Relaxed surfaces of FeAlGa (I4mm)

Miller indices refer to the conventional cell with roughly a = 3.1 Å, c = 8.2 Å. A slab's termination, or an adsorbate's site, needn't be the most stable one. Unless it was free, the lattice is the bulk crystal's, which may come from another functional.

A (001) slab (6 Al, 6 Fe and 6 Ga atoms), relaxed in RPBE with the first 10 atoms held:
18
Lattice="4.3502 0 0 0 4.3489 0 0 0 25.1811" pbc="T T F"
Al 0 0 5.859
Al 2.175 2.174 5.859
Fe 2.175 0 7.091
Fe 0 2.174 7.091
Ga 0 0 8.458
Ga 2.175 2.174 8.458
Al 2.175 0 10.024
Al 0 2.174 10.024
Fe 0 0 11.318
Fe 2.175 2.174 11.318
Ga 2.175 0 12.638
Ga 0 2.174 12.638
Al 0 0 14.21
Al 2.175 2.174 14.21
Fe 2.175 0 15.532
Fe 0 2.174 15.532
Ga 0 0 16.828
Ga 2.175 2.174 16.828

A (001) slab with H added as an adsorbate (12 Al, 12 Fe, 12 Ga and 1 H atoms), relaxed in RPBE with the first 20 atoms held:
37
Lattice="4.3502 4.3489 0 -4.3502 4.3489 0 0 0 25.1811" pbc="T T F"
Ga 0 0 5.833
Ga -2.175 2.174 5.833
Ga 2.175 2.174 5.833
Ga 0 4.349 5.833
Fe 0 2.174 7.129
Fe -2.175 4.349 7.129
Fe 2.175 4.349 7.129
Fe 0 6.523 7.129
Al 0 0 8.451
Al -2.175 2.174 8.451
Al 2.175 2.174 8.451
Al 0 4.349 8.451
Ga 0 2.174 10.024
Ga -2.175 4.349 10.024
Ga 2.175 4.349 10.024
Ga 0 6.523 10.024
Fe 0 0 11.363
Fe -2.175 2.174 11.363
Fe 2.175 2.174 11.363
Fe 0 4.349 11.363
Al 0 2.156 12.65
Al -2.194 4.349 12.65
Al 2.193 4.349 12.649
Al 0 6.542 12.65
Ga -2.176 2.175 14.206
Ga 2.175 2.174 14.206
Ga 0 4.349 14.199
Ga 0 0 14.3
Fe -0.001 2.17 15.557
Fe -2.179 4.349 15.558
Fe 2.179 4.349 15.556
Fe -0.001 6.527 15.557
Al 2.174 2.175 16.798
Al 0 4.349 16.796
Al 2.174 6.523 16.798
Al 0 0 17.086
H -4.348 4.349 18.705

A (001) slab with H added as an adsorbate (12 Al, 12 Fe, 12 Ga and 1 H atoms), relaxed in RPBE with the first 20 atoms held:
37
Lattice="4.3502 4.3489 0 -4.3502 4.3489 0 0 0 25.1811" pbc="T T F"
Al 0 0 5.859
Al -2.175 2.174 5.859
Al 2.175 2.174 5.859
Al 0 4.349 5.859
Fe 0 2.174 7.091
Fe -2.175 4.349 7.091
Fe 2.175 4.349 7.091
Fe 0 6.523 7.091
Ga 0 0 8.458
Ga -2.175 2.174 8.458
Ga 2.175 2.174 8.458
Ga 0 4.349 8.458
Al 0 2.174 10.024
Al -2.175 4.349 10.024
Al 2.175 4.349 10.024
Al 0 6.523 10.024
Fe 0 0 11.318
Fe -2.175 2.174 11.318
Fe 2.175 2.174 11.318
Fe 0 4.349 11.318
Ga 0.019 2.174 12.65
Ga 2.175 4.33 12.65
Ga -2.175 4.368 12.65
Ga -0.019 6.523 12.65
Al 0 0 14.198
Al -2.175 2.174 14.195
Al 0 4.349 14.198
Al 2.175 2.174 14.304
Fe 0.004 2.174 15.511
Fe 2.175 4.345 15.511
Fe -2.175 4.353 15.511
Fe -0.004 6.523 15.511
Ga 0 0 16.797
Ga -2.175 2.174 16.806
Ga 0 4.349 16.797
Ga 2.175 2.174 17.083
H 2.175 2.174 18.661

A (001) slab with N added as an adsorbate (12 Al, 12 Fe, 12 Ga and 1 N atoms), relaxed in RPBE with the first 20 atoms held:
37
Lattice="4.3502 4.3489 0 -4.3502 4.3489 0 0 0 25.1811" pbc="T T F"
Ga 0 0 5.833
Ga -2.175 2.174 5.833
Ga 2.175 2.174 5.833
Ga 0 4.349 5.833
Fe 0 2.174 7.129
Fe -2.175 4.349 7.129
Fe 2.175 4.349 7.129
Fe 0 6.523 7.129
Al 0 0 8.451
Al -2.175 2.174 8.451
Al 2.175 2.174 8.451
Al 0 4.349 8.451
Ga 0 2.174 10.024
Ga -2.175 4.349 10.024
Ga 2.175 4.349 10.024
Ga 0 6.523 10.024
Fe 0 0 11.363
Fe -2.175 2.174 11.363
Fe 2.175 2.174 11.363
Fe 0 4.349 11.363
Al 2.175 4.349 12.615
Al 0 2.174 12.662
Al -2.175 4.349 12.717
Al 0 6.523 12.662
Ga 2.175 2.247 14.272
Ga 0.073 4.349 14.272
Ga 4.277 4.349 14.272
Ga 2.175 6.45 14.272
Fe -2.175 4.349 15.293
Fe 0 2.174 15.603
Fe 0 6.523 15.603
Fe 2.175 4.349 15.745
Al -2.175 2.383 16.906
Al -4.141 4.349 16.906
Al -0.209 4.349 16.906
Al -2.175 6.314 16.906
N -2.175 4.349 17.498

A (001) slab with N added as an adsorbate (12 Al, 12 Fe, 12 Ga and 1 N atoms), relaxed in RPBE with the first 20 atoms held:
37
Lattice="4.3502 4.3489 0 -4.3502 4.3489 0 0 0 25.1811" pbc="T T F"
Ga 0 0 5.833
Ga -2.175 2.174 5.833
Ga 2.175 2.174 5.833
Ga 0 4.349 5.833
Fe 0 2.174 7.129
Fe -2.175 4.349 7.129
Fe 2.175 4.349 7.129
Fe 0 6.523 7.129
Al 0 0 8.451
Al -2.175 2.174 8.451
Al 2.175 2.174 8.451
Al 0 4.349 8.451
Ga 0 2.174 10.024
Ga -2.175 4.349 10.024
Ga 2.175 4.349 10.024
Ga 0 6.523 10.024
Fe 0 0 11.363
Fe -2.175 2.174 11.363
Fe 2.175 2.174 11.363
Fe 0 4.349 11.363
Al -0.005 2.178 12.643
Al -2.171 4.345 12.643
Al 2.195 4.33 12.646
Al -0.02 6.542 12.646
Ga 2.15 2.151 14.228
Ga -4.326 4.372 14.228
Ga 0.03 4.378 14.189
Ga 2.145 6.495 14.189
Fe -0.01 2.182 15.563
Fe -2.165 4.342 15.563
Fe 2.235 4.29 15.576
Fe -0.06 6.582 15.576
Al 0.004 4.351 16.75
Al 2.172 6.522 16.75
Al 2.012 2.013 16.935
Al -4.188 4.51 16.935
N 3.263 3.262 17.191
